Relaxed point defects in Pd2Pt8Zn (C2/m)

Each is one defect in a periodic cell, named by the atoms that it adds and removes. Nearby atoms may have rearranged, and its site needn't be the most stable one. Unless it was free, the lattice is the bulk crystal's, which may come from another functional.

One interstitial S atom (Pd12Pt48SZn6), relaxed in r2SCAN with the lattice free:
67
Lattice="-5.4636 -5.8957 -6.0144 5.4636 -5.8957 6.0144 -14.2218 0 0.0432" pbc="T T T"
Pt -8.155 -5.897 -5.467
Pt -10.958 -5.897 -4.913
Pt -13.643 -5.897 -4.368
Pd -16.312 -5.898 -3.891
Pd -9.241 -7.861 -3.78
Pd -9.241 -3.934 -3.78
Pt -5.048 -5.897 -3.502
Pt -12.02 -7.839 -3.322
Pt -12.02 -3.956 -3.322
Pt -14.738 -7.89 -2.632
Pt -7.659 -5.897 -2.639
Pt -14.738 -3.905 -2.632
Pd -3.303 -8.073 -2.243
Pd -10.387 -5.897 -2.192
Pd -3.303 -3.722 -2.243
S -3.32 -5.897 -2.085
Pt -13.053 -5.898 -1.653
Pt -13.108 -9.84 -1.644
Pt -6.025 -7.908 -1.606
Pt -6.025 -3.887 -1.606
Pt -13.108 -1.955 -1.644
Pt -1.575 -9.872 -1.046
Pt -8.702 -7.866 -1.045
Pt -8.702 -3.929 -1.045
Pt -1.575 -1.923 -1.046
Pt -1.401 -5.897 -0.944
Pt -4.413 -9.865 -0.483
Pt -11.491 -7.851 -0.511
Pt -11.491 -3.944 -0.511
Pt -4.413 -1.93 -0.483
Pt -4.578 -5.897 -0.285
Zn -7.117 -9.845 0.025
Zn -14.193 -7.916 0.026
Zn -7.191 -5.897 0.019
Zn -14.193 -3.879 0.026
Zn -7.117 -1.95 0.025
Pt -9.803 -9.808 0.527
Pt -2.73 -7.872 0.548
Pt -9.806 -5.897 0.516
Pt -2.73 -3.923 0.548
Pt -9.803 -1.987 0.527
Pt -12.617 -9.786 1.043
Pt -12.617 -2.009 1.043
Pt -5.535 -7.946 1.116
Pt -12.639 -5.898 1.053
Pt -5.535 -3.849 1.116
Pt -1.114 -9.773 1.642
Pt -1.114 -2.022 1.642
Pt -8.206 -7.865 1.659
Pt -1.144 -5.897 1.716
Pt -8.206 -3.93 1.659
Pd -10.881 -7.803 2.198
Pd -10.881 -3.992 2.198
Pd -3.798 -5.897 2.288
Pt 0.528 -7.813 2.621
Pt -6.547 -5.897 2.637
Pt 0.528 -3.982 2.621
Pt -2.203 -7.862 3.395
Pt -9.297 -5.898 3.369
Pt -2.203 -3.933 3.395
Pd -4.969 -7.874 3.829
Pd 2.131 -5.897 3.811
Pd -4.969 -3.921 3.829
Pt -0.558 -5.897 4.416
Pt -3.253 -5.897 4.99
Pt -6.044 -5.898 5.471
Zn -8.727 -5.898 5.976
